Relaxed structures from a DFT study of the Σ3 (11-1)/(-1-15)[1-10] asymmetric tilt grain boundary in fluorite NiSi2

They can include metastable forms and reference structures, such as a clean host or a free molecule. Learned potentials proposed many of the starting structures, and made any amorphous part.

One form of the boundary (28 Ni and 56 Si atoms), relaxed in r2SCAN:
84
Lattice="3.8085 0 0 1.9043 9.8949 0.0088 0 -4.8504 29.3662" pbc="T T T"
Ni 1.904 0 0
Ni 3.809 3.333 0.007
Si 3.809 7.682 0.74
Si 3.809 1.118 0.77
Si 1.904 4.387 0.817
Si 1.904 -0.015 2.336
Si 3.809 3.3 2.342
Si 1.904 6.549 2.326
Ni 3.809 7.661 3.03
Ni 3.809 1.109 3.09
Ni 1.904 4.352 3.16
Si 1.904 8.758 3.833
Si 3.809 5.489 3.914
Si 1.904 2.159 3.972
Si 3.809 7.629 5.4
Si 3.809 1.117 5.45
Si 1.904 4.341 5.491
Ni 1.904 8.866 6.049
Ni 3.809 5.465 6.183
Ni 1.904 2.106 6.348
Si 1.904 -0.265 7.044
Si 3.809 3.29 6.96
Si 1.904 6.032 7.533
Si 1.904 8.276 8.22
Ni 3.809 5.037 8.63
Si 1.904 1.427 8.746
Ni 1.904 -0.926 9.412
Si 3.809 2.878 9.357
Si 1.904 4.866 9.852
Si 3.809 6.718 10.214
Si 3.809 -1.306 10.735
Ni 1.904 2.676 10.693
Si 1.904 0.434 11.296
Ni 1.904 6.417 11.596
Si 3.809 2.314 11.929
Si 1.904 4.219 12.393
Ni 3.809 0.101 12.617
Si 3.809 6.038 12.861
Si 3.809 -2.06 13.407
Ni 3.809 3.842 13.687
Si 1.904 -0.244 13.884
Si 3.809 1.602 14.405
Ni 1.904 -2.412 14.685
Si 1.904 3.469 14.966
Si 3.809 5.315 15.486
Ni 1.904 1.229 15.683
Si 1.904 7.131 15.963
Si 1.904 -0.967 16.51
Ni 1.904 4.97 16.754
Si 3.809 0.851 16.977
Si 1.904 2.757 17.441
Ni 3.809 -1.346 17.775
Si 3.809 4.637 18.075
Si 1.904 6.377 18.635
Ni 3.809 2.395 18.677
Si 1.904 -1.647 19.157
Si 3.809 0.205 19.518
Si 1.904 2.193 20.013
Ni 3.809 5.997 19.959
Si 3.809 3.643 20.624
Ni 1.904 0.034 20.74
Si 3.809 -3.205 21.151
Si 3.809 -0.962 21.838
Si 3.809 5.336 22.327
Si 1.904 1.781 22.41
Ni 3.809 2.964 23.022
Ni 1.904 -0.394 23.188
Ni 3.809 -3.796 23.322
Si 3.809 0.729 23.88
Si 1.904 3.953 23.92
Si 1.904 -2.558 23.971
Si 3.809 2.912 25.399
Si 3.809 -3.688 25.538
Si 1.904 -0.418 25.457
Ni 3.809 0.719 26.21
Ni 1.904 -2.59 26.34
Ni 1.904 3.961 26.281
Si 3.809 -1.478 27.045
Si 1.904 1.771 27.028
Si 3.809 5.086 27.035
Si 1.904 -2.611 28.63
Si 3.809 0.684 28.553
Si 1.904 3.953 28.601
Ni 1.904 1.738 29.364

One form of the boundary (31 Ni and 62 Si atoms), relaxed in r2SCAN:
93
Lattice="3.8085 0 0 1.9043 9.8949 0.0012 0 0.861 32.3368" pbc="T T T"
Si 3.809 1.101 0.771
Si 1.904 4.403 0.771
Si 3.809 7.685 0.798
Ni 1.904 2.211 1.525
Ni 3.809 5.479 1.562
Ni 1.904 8.799 1.558
Si 3.809 3.285 2.348
Si 1.904 6.584 2.318
Si 3.809 9.915 2.319
Si 1.904 2.212 3.872
Si 3.809 5.454 3.901
Si 1.904 8.793 3.886
Ni 1.904 6.57 4.62
Ni 3.809 9.92 4.629
Ni 3.809 3.266 4.682
Si 3.809 7.681 5.368
Si 1.904 4.35 5.488
Si 3.809 1.105 5.558
Si 3.809 9.864 6.918
Si 1.904 6.562 6.959
Si 3.809 3.202 7.121
Ni 3.809 7.656 7.602
Ni 1.904 4.412 7.749
Ni 3.809 0.959 7.938
Si 3.809 5.483 8.413
Si 1.904 8.607 8.643
Si 1.904 0.582 9.332
Si 3.809 2.384 9.815
Ni 3.809 8.261 10.036
Si 1.904 4.06 10.05
Si 3.809 6.015 10.711
Ni 1.904 1.934 11.152
Si 1.904 7.784 11.225
Si 3.809 9.62 11.83
Ni 1.904 5.519 11.927
Si 3.809 1.54 12.364
Si 1.904 3.394 12.884
Ni 1.904 9.207 13.093
Si 3.809 5.162 13.255
Si 1.904 6.992 13.77
Ni 3.809 3.017 14.19
Si 3.809 8.846 14.367
Si 3.809 0.794 14.888
Ni 3.809 6.622 15.058
Si 1.904 2.654 15.453
Si 3.809 4.481 15.973
Ni 1.904 0.432 16.168
Si 1.904 6.279 16.364
Si 3.809 8.106 16.883
Ni 1.904 4.138 17.279
Si 1.904 9.966 17.449
Si 1.904 1.914 17.969
Ni 1.904 7.743 18.146
Si 3.809 3.768 18.567
Si 1.904 5.598 19.082
Ni 3.809 1.553 19.244
Si 3.809 7.366 19.452
Si 1.904 9.22 19.973
Ni 3.809 5.24 20.41
Si 1.904 1.139 20.507
Si 3.809 2.976 21.112
Ni 3.809 8.825 21.185
Si 1.904 4.745 21.625
Ni 1.904 2.499 22.3
Si 3.809 6.699 22.287
Si 1.904 8.375 22.522
Si 3.809 10.178 23.005
Si 3.809 2.153 23.694
Si 1.904 5.277 23.923
Ni 1.904 9.801 24.399
Ni 3.809 6.347 24.588
Ni 1.904 3.104 24.735
Si 1.904 7.558 25.216
Si 1.904 0.896 25.419
Si 3.809 4.198 25.378
Si 3.809 6.41 26.849
Si 1.904 9.655 26.779
Si 1.904 3.079 26.969
Ni 1.904 0.839 27.708
Ni 3.809 4.19 27.716
Ni 1.904 7.493 27.655
Si 1.904 5.305 28.436
Si 3.809 1.967 28.451
Si 3.809 8.548 28.464
Si 1.904 0.845 30.017
Si 3.809 4.176 30.019
Si 1.904 7.475 29.989
Ni 3.809 1.961 30.778
Ni 1.904 5.281 30.775
Ni 3.809 8.549 30.812
Si 1.904 3.075 31.538
Si 3.809 6.356 31.566
Si 1.904 9.659 31.565

One form of the boundary (27 Ni and 54 Si atoms), relaxed in r2SCAN:
81
Lattice="3.8085 0 0 1.9043 9.8949 0.0004 0 -3.0658 28.664" pbc="T T T"
Ni 0 0 0
Ni 3.809 6.623 0.025
Si 3.809 4.385 0.727
Si 1.904 1.083 0.798
Si 1.904 7.717 0.792
Si 3.809 -0.004 2.349
Si 1.904 3.243 2.324
Si 3.809 6.606 2.348
Ni 3.809 4.354 3.015
Ni 1.904 1.062 3.124
Ni 1.904 7.715 3.107
Si 1.904 5.481 3.761
Si 3.809 2.146 3.941
Si 3.809 8.791 4.001
Si 3.809 4.394 5.371
Si 1.904 7.703 5.465
Si 1.904 1.03 5.601
Ni 1.904 5.513 5.978
Ni 3.809 2.263 6.188
Ni 3.809 8.691 6.299
Si 1.904 3.372 6.808
Si 3.809 6.428 6.909
Si 1.904 9.07 7.705
Si 3.809 1.446 8.376
Ni 3.809 7.881 8.717
Si 1.904 3.876 9.051
Si 3.809 5.596 9.324
Ni 1.904 1.718 9.81
Si 1.904 7.627 9.937
Si 1.904 -0.479 10.437
Ni 1.904 5.423 10.744
Si 3.809 1.349 11
Si 1.904 3.189 11.527
Ni 3.809 -0.841 11.814
Si 3.809 5.052 12.002
Si 1.904 6.877 12.529
Ni 3.809 2.865 12.813
Si 1.904 -1.183 13.054
Si 3.809 0.664 13.554
Ni 3.809 6.507 13.818
Si 1.904 2.503 14.068
Si 3.809 4.328 14.596
Ni 1.904 0.323 14.846
Si 1.904 6.166 15.11
Si 3.809 8.013 15.61
Ni 1.904 3.965 15.851
Si 3.809 -0.047 16.135
Si 1.904 1.778 16.663
Ni 1.904 7.671 16.85
Si 3.809 3.642 17.137
Si 1.904 5.482 17.665
Ni 3.809 1.408 17.92
Si 3.809 7.309 18.227
Si 3.809 -0.797 18.727
Ni 3.809 5.113 18.854
Si 1.904 1.234 19.34
Si 3.809 2.954 19.614
Ni 1.904 -1.051 19.947
Si 1.904 5.385 20.288
Si 3.809 -2.239 20.959
Si 1.904 0.402 21.756
Si 3.809 3.458 21.856
Ni 1.904 -1.861 22.365
Ni 1.904 4.567 22.476
Ni 3.809 1.317 22.686
Si 3.809 5.801 23.063
Si 3.809 -0.873 23.199
Si 1.904 2.436 23.293
Si 1.904 -1.96 24.664
Si 1.904 4.684 24.723
Si 3.809 1.349 24.903
Ni 3.809 5.768 25.54
Ni 3.809 -0.884 25.557
Ni 1.904 2.476 25.649
Si 1.904 0.225 26.316
Si 3.809 3.587 26.34
Si 1.904 6.834 26.315
Si 3.809 -0.887 27.872
Si 1.904 2.445 27.937
Si 3.809 5.747 27.866
Ni 1.904 0.208 28.64
